Relaxed structures from a DFT study of Ta substituting for Cu at the (101)[010] symmetric tilt grain boundary in θ-CuAl2

They can include metastable forms and reference structures, such as a clean host or a free molecule. Learned potentials proposed many of the starting structures, and made any amorphous part.

A periodic cell (Al64Cu31Ta), relaxed in r2SCAN:
96
Lattice="12.0028 0 0 0 12.0028 0 0 0 9.5995" pbc="T T T"
Ta 0.003 0 1.197
Cu 5.998 0.002 1.195
Cu 3.057 3.062 1.194
Cu 8.941 3.062 1.195
Cu 0 6.003 1.193
Cu 6.003 6.004 1.195
Cu 3.057 8.946 1.194
Cu 8.942 8.951 1.197
Al 3.991 0.994 2.425
Al 9.85 1.008 2.417
Al 6.959 2.037 2.408
Al 1.002 2.155 2.421
Al 5.07 3.973 2.405
Al 11.004 4 2.425
Al 2.035 5.045 2.41
Al 8.031 5.076 2.406
Al 3.972 6.934 2.405
Al 9.966 6.965 2.41
Al 0.992 8.013 2.424
Al 6.93 8.034 2.406
Al 10.993 9.857 2.424
Al 5.039 9.969 2.408
Al 2.151 10.994 2.421
Al 8.003 11.012 2.426
Cu 6 0.002 3.611
Cu 3.029 3.011 3.598
Cu 8.991 3.032 3.599
Cu 6 6.004 3.603
Cu 11.999 6.005 3.609
Cu 3.01 8.97 3.598
Cu 8.969 8.994 3.602
Cu 11.997 0.002 3.655
Al 2.058 0.973 4.801
Al 8.063 0.959 4.787
Al 5.064 2.063 4.811
Al 11.029 2.064 4.809
Al 0.955 3.939 4.786
Al 6.956 3.968 4.795
Al 3.966 5.042 4.798
Al 9.943 5.066 4.813
Al 2.056 6.939 4.812
Al 8.036 6.962 4.799
Al 5.046 8.045 4.794
Al 11.044 8.068 4.79
Al 0.967 9.943 4.803
Al 6.932 9.946 4.812
Al 3.938 11.047 4.784
Al 9.943 11.034 4.81
Cu 0 0.003 5.996
Cu 6.001 0.003 5.995
Cu 3.014 3.017 5.995
Cu 8.983 3.017 5.995
Cu 6 6.005 5.995
Cu 12.001 6.003 5.993
Cu 3.014 8.991 5.993
Cu 8.986 8.992 5.996
Al 3.938 0.961 7.203
Al 9.941 0.975 7.188
Al 0.966 2.067 7.181
Al 6.932 2.061 7.178
Al 11.042 3.94 7.197
Al 5.045 3.967 7.191
Al 8.037 5.046 7.194
Al 2.058 5.071 7.173
Al 9.944 6.942 7.177
Al 3.963 6.962 7.194
Al 6.96 8.041 7.192
Al 0.957 8.067 7.195
Al 5.066 9.949 7.176
Al 11.032 9.945 7.189
Al 2.06 11.035 7.183
Al 8.064 11.051 7.206
Cu 0.004 0.005 8.338
Cu 5.997 0.004 8.379
Cu 3.009 3.038 8.389
Cu 8.968 3.015 8.39
Cu 6.001 6.006 8.387
Cu 12.002 6.004 8.376
Cu 3.033 8.996 8.388
Cu 8.995 8.978 8.392
Al 2.147 1.015 9.569
Al 8 1.002 9.564
Al 5.043 2.04 9.581
Al 10.99 2.15 9.57
Al 0.99 3.996 9.559
Al 6.927 3.974 9.585
Al 9.966 5.045 9.579
Al 3.972 5.076 9.584
Al 8.031 6.937 9.586
Al 2.033 6.967 9.576
Al 5.074 8.035 9.587
Al 11.008 8.012 9.564
Al 1.008 9.851 9.567
Al 6.957 9.969 9.58
Al 3.992 11.012 9.566
Al 9.849 11.008 9.57

A periodic cell (Al112Cu55Ta), relaxed in r2SCAN with the first 28 atoms held:
168
Lattice="9.0021 -3.8423 0 6.0014 7.6847 0 0 0 26.5595" pbc="T T T"
Cu 6.043 -1.487 0
Al 4.078 0.1 0
Al 10.079 0.101 0
Al 1.006 0.968 0
Al 7.007 0.969 0
Cu 3.042 2.355 0
Cu 9.043 2.356 0
Al 7.079 3.943 0
Al 13.08 3.943 0
Al 4.006 4.811 0
Al 10.007 4.811 0
Cu 6.042 6.198 0
Al 8.067 -1.391 1.569
Al 5.066 2.451 1.569
Al 11.068 2.452 1.569
Al 8.067 6.294 1.569
Cu 8.968 -3.787 1.955
Cu 5.968 0.055 1.955
Cu 11.969 0.055 1.955
Cu 8.968 3.897 1.955
Cu 8.968 -3.787 24.604
Cu 5.968 0.055 24.604
Cu 11.969 0.055 24.604
Cu 8.968 3.897 24.604
Al 8.067 -1.391 24.991
Al 5.066 2.451 24.991
Al 11.068 2.452 24.991
Al 8.067 6.294 24.991
Al 2.117 1.579 2.354
Al 8.114 1.585 2.36
Al 5.119 5.425 2.353
Al 11.115 5.427 2.357
Al 3.984 0.082 3.499
Al 9.985 0.079 3.487
Al 6.984 3.927 3.5
Al 12.986 3.923 3.488
Cu 9.031 -2.262 3.803
Cu 6.019 1.591 3.804
Cu 12.03 1.582 3.794
Cu 9.025 5.432 3.807
Al 6.987 -0.76 4.154
Al 3.989 3.089 4.173
Al 9.991 3.086 4.155
Al 6.992 6.925 4.168
Al 8.085 1.58 5.322
Al 11.084 5.42 5.335
Al 2.099 1.577 5.355
Al 5.096 5.427 5.355
Cu 3.046 -0.761 5.692
Cu 9.047 -0.778 5.674
Cu 6.047 3.078 5.693
Cu 12.057 3.068 5.669
Al 8.113 -3.135 6.02
Al 5.1 0.727 6.031
Al 11.109 0.726 6.009
Al 8.096 4.591 6.037
Al 7.011 -0.783 7.196
Al 4.027 3.09 7.223
Al 10.003 3.097 7.156
Al 7.03 6.928 7.256
Cu 9.098 0.766 7.494
Cu 12.083 4.599 7.518
Cu 3.071 0.725 7.582
Cu 6.06 4.593 7.567
Al 4.046 -1.613 7.891
Al 10.025 -1.623 7.865
Al 13.024 2.236 7.885
Al 7.046 2.257 7.878
Al 8.068 -3.109 9.135
Al 5.137 0.739 9.067
Al 11.082 0.769 9.133
Al 8.094 4.573 9.112
Cu 3.169 2.27 9.418
Cu 9.079 2.307 9.427
Cu 6.094 -1.605 9.504
Cu 6.083 6.093 9.465
Al 8.093 0.063 9.56
Al 11.064 3.757 9.586
Al 2.121 -0.139 9.792
Al 5.173 3.739 9.802
Al 10.221 -1.609 10.749
Al 12.996 2.198 10.825
Al 7.092 2.25 10.933
Al 9.932 5.958 10.93
Cu 0.048 0.036 11.339
Cu 5.986 0.024 11.308
Cu 3.105 3.783 11.366
Al 7.862 -1.439 11.536
Al 10.108 2.369 11.68
Al 7.029 5.284 11.709
Al 3.887 1.374 11.776
Ta 12.047 4.465 12.018
Al 10.508 -0.472 13.18
Al 5.004 -0.95 13.306
Al 1.939 -0.138 13.327
Cu 5.923 1.518 13.307
Cu 11.91 1.626 13.263
Al 14.054 2.852 13.291
Al 7.904 3.017 13.289
Cu 9.031 5.244 13.264
Cu 8.915 -2.389 13.417
Al 4.842 3.778 13.365
Al 7.867 0.022 13.86
Al 10.843 3.688 14.164
Al 3.829 1.423 14.84
Al 6.901 -2.447 14.906
Al 6.865 5.241 14.907
Al 9.816 1.398 15.057
Cu 11.933 -0.031 15.193
Cu 5.881 -0.025 15.332
Cu 6.01 7.605 15.312
Cu 8.826 3.816 15.39
Al 9.892 -1.576 15.626
Al 3.819 -1.556 15.691
Al 6.824 2.264 15.685
Al 12.861 2.256 15.707
Al 1.978 -0.065 16.833
Al 7.972 -0.097 16.829
Al 4.947 3.776 16.8
Al 10.95 3.752 16.892
Cu 5.94 -1.594 17.144
Cu 2.936 2.28 17.108
Cu 8.908 2.263 17.217
Cu 5.935 6.096 17.167
Al 7.978 -3.085 17.492
Al 4.959 0.786 17.495
Al 10.978 0.755 17.499
Al 7.971 4.623 17.57
Al 3.915 -1.571 18.692
Al 9.902 -1.587 18.664
Al 6.88 2.233 18.71
Al 12.904 2.251 18.689
Cu 8.939 0.739 19.037
Cu 2.933 0.769 19.008
Cu 5.936 4.592 19.026
Cu 11.943 4.596 19.027
Al 3.913 3.093 19.336
Al 6.898 -0.752 19.372
Al 9.891 3.091 19.408
Al 6.914 6.937 19.363
Al 7.995 -3.091 20.541
Al 11.003 0.746 20.542
Al 4.994 0.762 20.532
Al 7.989 4.609 20.551
Cu 8.963 -0.757 20.89
Cu 2.962 -0.737 20.889
Cu 5.958 3.096 20.894
Cu 11.965 3.088 20.887
Al 2.01 1.607 21.21
Al 8.004 1.59 21.228
Al 5.008 5.443 21.224
Al 11.009 5.444 21.215
Al 6.931 -0.76 22.401
Al 3.925 3.084 22.399
Al 9.93 3.085 22.399
Al 6.932 6.926 22.398
Cu 8.978 -2.256 22.755
Cu 5.974 1.594 22.764
Cu 11.973 1.589 22.76
Cu 8.979 5.437 22.759
Al 3.946 0.087 23.08
Al 9.944 0.079 23.085
Al 6.944 3.928 23.083
Al 12.947 3.922 23.078
Al 2.084 1.591 24.201
Al 8.087 1.592 24.201
Al 5.083 5.437 24.2
Al 11.088 5.435 24.199

A periodic cell (Al112Cu55Ta), relaxed in r2SCAN with the first 28 atoms held:
168
Lattice="9.0021 -3.8423 0 6.0014 7.6847 0 0 0 26.5595" pbc="T T T"
Cu 6.043 -1.487 0
Al 4.078 0.1 0
Al 10.079 0.101 0
Al 1.006 0.968 0
Al 7.007 0.969 0
Cu 3.042 2.355 0
Cu 9.043 2.356 0
Al 7.079 3.943 0
Al 13.08 3.943 0
Al 4.006 4.811 0
Al 10.007 4.811 0
Cu 6.042 6.198 0
Al 8.067 -1.391 1.569
Al 5.066 2.451 1.569
Al 11.068 2.452 1.569
Al 8.067 6.294 1.569
Cu 8.968 -3.787 1.955
Cu 5.968 0.055 1.955
Cu 11.969 0.055 1.955
Cu 8.968 3.897 1.955
Cu 8.968 -3.787 24.604
Cu 5.968 0.055 24.604
Cu 11.969 0.055 24.604
Cu 8.968 3.897 24.604
Al 8.067 -1.391 24.991
Al 5.066 2.451 24.991
Al 11.068 2.452 24.991
Al 8.067 6.294 24.991
Al 2.11 1.578 2.363
Al 8.119 1.573 2.359
Al 5.111 5.419 2.355
Al 11.115 5.421 2.36
Al 3.973 0.073 3.495
Al 9.974 0.062 3.508
Al 6.973 3.91 3.494
Al 12.974 3.906 3.495
Cu 9.017 -2.275 3.82
Cu 6.022 1.571 3.804
Cu 12.016 1.562 3.803
Cu 9.015 5.415 3.799
Al 6.983 -0.772 4.17
Al 3.981 3.063 4.161
Al 9.967 3.061 4.158
Al 6.974 6.906 4.169
Al 5.075 5.386 5.345
Al 11.073 5.397 5.333
Al 2.082 1.56 5.355
Al 8.074 1.551 5.368
Cu 3.033 -0.797 5.683
Cu 9.036 -0.796 5.713
Cu 6.033 3.044 5.687
Cu 12.016 3.034 5.673
Al 8.073 -3.149 6.022
Al 5.074 0.709 6.016
Al 11.086 0.693 6.042
Al 8.077 4.545 6.017
Al 6.978 -0.785 7.201
Al 4 3.038 7.228
Al 9.956 3.029 7.2
Al 6.999 6.874 7.196
Cu 3.045 0.702 7.547
Cu 12.021 4.531 7.524
Cu 9.047 0.702 7.588
Cu 6.05 4.527 7.557
Al 3.976 -1.656 7.887
Al 10.024 -1.647 7.909
Al 7.012 2.185 7.911
Al 12.991 2.159 7.857
Al 8.105 -3.173 8.984
Al 5.111 0.68 9.096
Al 11.082 0.674 9.145
Al 8.1 4.503 9.114
Cu 6.02 -1.636 9.38
Cu 6.074 6.009 9.418
Cu 9.055 2.147 9.523
Cu 3.102 2.169 9.454
Al 2.133 -0.206 9.721
Al 5.133 3.65 9.746
Al 11.015 3.675 9.667
Al 8.103 -0.219 9.771
Al 10.088 -1.721 10.819
Al 12.952 2.12 10.787
Al 4.004 -1.606 10.993
Al 6.965 2.165 10.954
Cu 6.051 7.55 11.226
Cu 6.17 -0.164 11.342
Cu 3.137 3.733 11.319
Cu 9.083 3.738 11.35
Al 12.643 4.792 11.404
Al 4.036 1.331 11.722
Al 7.023 5.23 11.695
Al 9.807 1.165 11.836
Ta 8.573 -2.097 13.043
Cu 11.953 1.453 13.248
Al 13.983 2.843 13.226
Al 5.471 -1.22 13.329
Al 11.034 -1.023 13.26
Al 1.8 -0.026 13.26
Cu 5.949 1.482 13.314
Al 7.981 2.966 13.333
Cu 9.048 5.42 13.286
Al 4.928 3.743 13.373
Al 10.87 3.681 13.38
Al 7.993 0.261 13.982
Al 3.884 1.404 14.877
Al 6.963 5.312 14.859
Al 10.067 1.598 14.979
Cu 8.998 -3.841 15.195
Al 6.893 -2.511 15.156
Cu 3.001 3.811 15.252
Cu 9.006 3.901 15.299
Cu 5.908 0.051 15.375
Al 3.924 -1.495 15.615
Al 9.802 -1.497 15.581
Al 6.885 2.349 15.699
Al 12.885 2.276 15.657
Al 1.993 -0.027 16.788
Al 4.979 3.813 16.8
Al 11.022 3.828 16.833
Al 7.983 0.013 16.882
Cu 2.921 2.301 17.104
Cu 5.978 6.154 17.086
Cu 5.974 -1.512 17.204
Cu 8.985 2.358 17.166
Al 4.983 0.843 17.546
Al 11.017 0.807 17.482
Al 8.018 4.688 17.494
Al 8.044 -3.057 17.567
Al 3.93 -1.536 18.693
Al 9.935 -1.521 18.668
Al 6.944 2.318 18.688
Al 12.939 2.291 18.677
Cu 2.946 0.806 19.001
Cu 8.986 0.822 19.02
Cu 5.967 4.644 18.987
Cu 11.974 4.636 19.037
Al 3.935 3.136 19.334
Al 6.935 6.969 19.339
Al 6.927 -0.693 19.405
Al 9.936 3.156 19.389
Al 8.025 -3.061 20.545
Al 5.003 0.802 20.53
Al 11.032 0.784 20.542
Al 8.004 4.645 20.538
Cu 2.975 -0.708 20.883
Cu 8.992 -0.712 20.88
Cu 5.98 3.135 20.884
Cu 11.99 3.118 20.891
Al 2.025 1.636 21.21
Al 8.022 1.632 21.218
Al 5.026 5.467 21.208
Al 11.02 5.468 21.225
Al 6.952 -0.734 22.397
Al 3.948 3.111 22.392
Al 9.95 3.108 22.396
Al 6.947 6.953 22.396
Cu 8.99 -2.232 22.755
Cu 5.984 1.61 22.755
Cu 11.991 1.61 22.763
Cu 8.985 5.456 22.76
Al 3.958 0.101 23.073
Al 9.959 0.099 23.079
Al 6.957 3.943 23.072
Al 12.963 3.942 23.077
Al 2.085 1.601 24.195
Al 8.085 1.599 24.198
Al 5.089 5.442 24.2
Al 11.089 5.443 24.195

A periodic cell (Al112Cu55Ta), relaxed in r2SCAN with the first 28 atoms held:
168
Lattice="9.0021 -3.8423 0 6.0014 7.6847 0 0 0 26.5595" pbc="T T T"
Cu 6.043 -1.487 0
Al 4.078 0.1 0
Al 10.079 0.101 0
Al 1.006 0.968 0
Al 7.007 0.969 0
Cu 3.042 2.355 0
Cu 9.043 2.356 0
Al 7.079 3.943 0
Al 13.08 3.943 0
Al 4.006 4.811 0
Al 10.007 4.811 0
Cu 6.042 6.198 0
Al 8.067 -1.391 1.569
Al 5.066 2.451 1.569
Al 11.068 2.452 1.569
Al 8.067 6.294 1.569
Cu 8.968 -3.787 1.955
Cu 5.968 0.055 1.955
Cu 11.969 0.055 1.955
Cu 8.968 3.897 1.955
Cu 8.968 -3.787 24.604
Cu 5.968 0.055 24.604
Cu 11.969 0.055 24.604
Cu 8.968 3.897 24.604
Al 8.067 -1.391 24.991
Al 5.066 2.451 24.991
Al 11.068 2.452 24.991
Al 8.067 6.294 24.991
Al 2.115 1.585 2.357
Al 8.114 1.584 2.362
Al 5.123 5.423 2.355
Al 11.117 5.427 2.355
Al 3.98 0.085 3.5
Al 9.985 0.085 3.491
Al 6.98 3.926 3.512
Al 12.989 3.923 3.487
Cu 9.03 -2.252 3.802
Cu 6.023 1.6 3.81
Cu 12.037 1.579 3.795
Cu 9.02 5.427 3.804
Al 6.995 -0.746 4.161
Al 3.991 3.086 4.176
Al 9.994 3.076 4.159
Al 6.988 6.931 4.169
Al 2.088 1.568 5.349
Al 11.09 5.425 5.32
Al 8.079 1.581 5.356
Al 5.099 5.416 5.371
Cu 3.04 -0.779 5.691
Cu 9.058 -0.764 5.686
Cu 6.043 3.084 5.721
Cu 12.07 3.061 5.665
Al 8.122 -3.12 6.014
Al 5.078 0.745 6.026
Al 11.133 0.706 6.013
Al 8.08 4.582 6.051
Al 10.004 3.061 7.125
Al 7.012 -0.732 7.163
Al 4.031 3.066 7.273
Al 7.003 6.908 7.255
Cu 9.097 0.741 7.548
Cu 12.094 4.615 7.48
Cu 3.052 0.717 7.556
Cu 6.084 4.575 7.626
Al 4.009 -1.621 7.876
Al 10.015 -1.649 7.877
Al 7.065 2.243 7.922
Al 13.014 2.225 7.902
Al 8.072 -3.1 9.117
Al 5.126 0.748 9.096
Al 11.143 0.658 9.058
Al 8.2 4.518 9.224
Cu 6.101 -1.543 9.39
Cu 3.077 2.182 9.459
Cu 9.154 2.19 9.466
Al 11.134 3.815 9.511
Cu 6.035 6.047 9.506
Al 8.102 -0.156 9.676
Al 2.064 -0.13 9.757
Al 5.149 3.671 9.836
Al 3.992 -1.583 10.816
Al 9.958 -1.695 10.867
Al 12.801 2.211 10.891
Al 7.134 2.208 10.951
Cu 6.109 -0.071 11.348
Cu 3.093 3.698 11.337
Cu 5.984 7.593 11.332
Al 6.653 -2.644 11.719
Al 9.711 0.877 11.695
Al 3.909 1.28 11.707
Ta 9.695 3.552 11.691
Al 7.193 5.289 11.659
Cu 11.781 1.554 13.183
Cu 8.868 -2.407 13.255
Al 10.992 -1.076 13.281
Al 4.967 -0.979 13.296
Cu 5.861 1.459 13.318
Al 14 2.797 13.285
Al 7.629 3.116 13.333
Al 4.804 3.747 13.344
Al 7.797 -0.156 13.449
Cu 8.937 5.382 13.44
Al 1.869 -0.085 13.451
Al 11.137 3.86 13.986
Al 9.754 1.33 14.772
Al 3.871 1.413 14.922
Al 7.033 -2.318 14.985
Al 6.866 5.271 14.957
Cu 11.939 -0.022 15.222
Cu 5.935 -0.035 15.308
Cu 8.94 3.77 15.272
Cu 5.973 7.622 15.282
Al 9.858 -1.588 15.644
Al 3.852 -1.56 15.714
Al 6.851 2.234 15.699
Al 12.855 2.258 15.656
Al 1.969 -0.053 16.812
Al 7.987 -0.092 16.806
Al 4.968 3.758 16.787
Al 10.973 3.776 16.835
Cu 8.951 2.242 17.102
Cu 2.941 2.28 17.129
Cu 5.941 6.096 17.143
Cu 5.948 -1.568 17.166
Al 10.975 0.761 17.449
Al 7.993 -3.083 17.5
Al 4.979 0.777 17.514
Al 7.994 4.597 17.517
Al 3.909 -1.587 18.684
Al 9.918 -1.582 18.673
Al 12.898 2.241 18.67
Al 6.915 2.253 18.677
Cu 2.942 0.755 19.007
Cu 8.954 0.757 18.997
Cu 5.941 4.598 19.007
Cu 11.956 4.595 19.017
Al 3.91 3.097 19.34
Al 9.906 3.088 19.343
Al 6.912 -0.736 19.359
Al 6.912 6.936 19.357
Al 8.006 -3.092 20.537
Al 4.997 0.757 20.536
Al 10.999 0.755 20.524
Al 8.003 4.59 20.527
Cu 2.962 -0.749 20.883
Cu 8.962 -0.748 20.875
Cu 5.957 3.098 20.879
Cu 11.961 3.09 20.877
Al 2.011 1.601 21.209
Al 8.007 1.602 21.203
Al 5.01 5.442 21.209
Al 11.01 5.441 21.215
Al 6.931 -0.756 22.394
Al 3.932 3.084 22.395
Al 9.93 3.085 22.396
Al 6.934 6.928 22.395
Cu 8.979 -2.25 22.754
Cu 5.977 1.593 22.755
Cu 11.976 1.588 22.75
Cu 8.976 5.432 22.753
Al 3.951 0.079 23.072
Al 9.949 0.081 23.069
Al 6.945 3.924 23.07
Al 12.955 3.919 23.068
Al 2.086 1.59 24.196
Al 8.085 1.593 24.195
Al 5.086 5.434 24.199
Al 11.089 5.434 24.192

A slab (Al112Cu55Ta), relaxed in r2SCAN with the first 28 atoms held:
168
Lattice="9.0021 -3.8423 0 6.0014 7.6847 0 0 0 38.04" pbc="T T F"
Cu 5.957 0.001 16.125
Cu 11.958 0.001 16.125
Cu 8.958 3.843 16.125
Cu 14.96 3.843 16.125
Al 8.061 -1.443 16.526
Al 5.061 2.399 16.526
Al 11.062 2.399 16.526
Al 8.061 6.241 16.526
Cu 6.03 -1.553 18.077
Al 4.078 0.04 18.078
Al 10.079 0.041 18.078
Al 1.004 0.894 18.084
Al 7.005 0.895 18.084
Cu 3.03 2.289 18.077
Cu 9.031 2.29 18.077
Al 7.079 3.883 18.078
Al 13.08 3.883 18.078
Al 4.005 4.737 18.084
Al 10.006 4.737 18.084
Cu 6.03 6.132 18.077
Al 8.042 -1.456 19.645
Al 5.041 2.386 19.645
Al 11.043 2.386 19.645
Al 8.042 6.228 19.645
Cu 5.951 -0.002 20.035
Cu 11.953 -0.001 20.035
Cu 8.952 3.841 20.035
Cu 14.954 3.84 20.035
Al 10.908 2.814 6.02
Al 6.668 -2.547 6.433
Cu 8.659 3.857 6.445
Al 7.244 5.884 6.382
Al 4.167 1.984 6.518
Cu 5.624 -0.085 6.683
Al 13.431 2.446 6.696
Cu 9.073 -3.418 6.763
Cu 11.782 0.553 6.963
Al 6.766 2.247 7.081
Al 9.904 5.878 7.059
Al 9.912 -1.093 7.394
Ta 9.293 1.856 8.01
Al 2.09 0.094 8.212
Al 7.576 -0.096 8.291
Al 4.984 3.945 8.252
Al 11.266 3.641 8.472
Cu 6.08 6.197 8.615
Cu 5.825 -1.636 8.682
Cu 3.031 2.337 8.665
Al 8.028 4.426 8.798
Al 7.975 -3.017 8.96
Al 4.939 0.729 8.995
Al 11.278 0.692 9.406
Al 7.059 2.184 10.02
Al 9.974 -1.706 10.231
Al 9.86 5.971 10.174
Al 13.177 2.349 10.286
Cu 8.976 0.636 10.438
Cu 2.987 0.676 10.519
Cu 6.073 4.551 10.465
Cu 11.994 4.562 10.609
Al 9.917 2.964 10.676
Al 6.911 -0.82 10.907
Al 4.01 3.038 10.874
Al 6.979 6.896 10.86
Al 5.023 0.677 12.043
Al 8.095 4.497 11.998
Al 8.036 -3.166 12.08
Al 11.021 0.662 12.122
Cu 6.03 3.024 12.327
Cu 2.997 -0.842 12.403
Cu 8.993 -0.81 12.381
Cu 11.956 3.007 12.409
Al 2.041 1.5 12.741
Al 8.039 1.522 12.665
Al 5.07 5.367 12.734
Al 11.039 5.372 12.762
Al 6.961 -0.801 13.928
Al 3.961 3.018 13.905
Al 9.938 3.004 13.918
Al 6.952 6.866 13.914
Cu 5.994 1.542 14.246
Cu 8.986 -2.311 14.268
Cu 12.003 1.519 14.276
Cu 8.987 5.353 14.268
Al 3.955 0.019 14.581
Al 9.94 0.017 14.611
Al 6.958 3.859 14.56
Al 12.957 3.853 14.597
Al 2.087 1.526 15.723
Al 8.076 1.538 15.715
Al 5.098 5.365 15.724
Al 11.088 5.37 15.719
Al 8.079 1.535 20.448
Al 5.078 5.378 20.449
Al 11.081 5.376 20.448
Al 2.077 1.537 20.452
Al 3.946 0.03 21.573
Al 9.946 0.032 21.575
Al 6.946 3.873 21.572
Al 12.946 3.873 21.576
Cu 8.982 -2.307 21.893
Cu 5.982 1.535 21.893
Cu 11.983 1.535 21.894
Cu 8.982 5.377 21.892
Al 6.944 -0.81 22.248
Al 3.942 3.032 22.247
Al 9.943 3.031 22.248
Al 6.942 6.873 22.249
Al 2.033 1.534 23.432
Al 8.036 1.535 23.434
Al 5.035 5.378 23.433
Al 11.038 5.377 23.433
Cu 2.989 -0.812 23.773
Cu 8.99 -0.812 23.775
Cu 5.987 3.031 23.772
Cu 11.989 3.031 23.775
Al 8.036 -3.155 24.12
Al 5.035 0.688 24.121
Al 11.035 0.69 24.122
Al 8.035 4.531 24.121
Al 6.951 -0.807 25.308
Al 3.948 3.038 25.31
Al 9.95 3.036 25.31
Al 6.949 6.878 25.309
Cu 2.987 0.693 25.636
Cu 8.989 0.693 25.637
Cu 5.987 4.535 25.637
Cu 11.99 4.535 25.638
Al 3.951 -1.651 25.985
Al 9.952 -1.651 25.986
Al 6.953 2.192 25.986
Al 12.953 2.191 25.986
Al 8.04 -3.144 27.166
Al 5.039 0.699 27.165
Al 11.04 0.698 27.166
Al 8.039 4.54 27.165
Cu 6.001 -1.652 27.504
Cu 3.001 2.19 27.505
Cu 9.003 2.19 27.506
Cu 6.002 6.032 27.505
Al 2.033 -0.152 27.847
Al 8.034 -0.152 27.846
Al 5.034 3.69 27.847
Al 11.036 3.69 27.849
Al 3.974 -1.651 29.031
Al 9.974 -1.652 29.03
Al 6.975 2.19 29.03
Al 12.975 2.19 29.03
Cu 5.989 -0.123 29.37
Cu 2.988 3.719 29.371
Cu 8.99 3.72 29.371
Cu 5.989 7.562 29.37
Al 6.971 -2.428 29.73
Al 3.972 1.415 29.729
Al 9.973 1.416 29.73
Al 6.972 5.257 29.73
Al 1.994 -0.078 30.881
Al 7.994 -0.078 30.882
Al 4.994 3.765 30.883
Al 10.995 3.764 30.885
Cu 9.017 -2.377 31.265
Cu 6.016 1.466 31.265
Cu 12.017 1.466 31.265
Cu 9.017 5.309 31.266
Al 4.672 -0.601 31.53
Al 10.672 -0.601 31.531
Al 7.673 3.242 31.531
Al 13.674 3.241 31.53
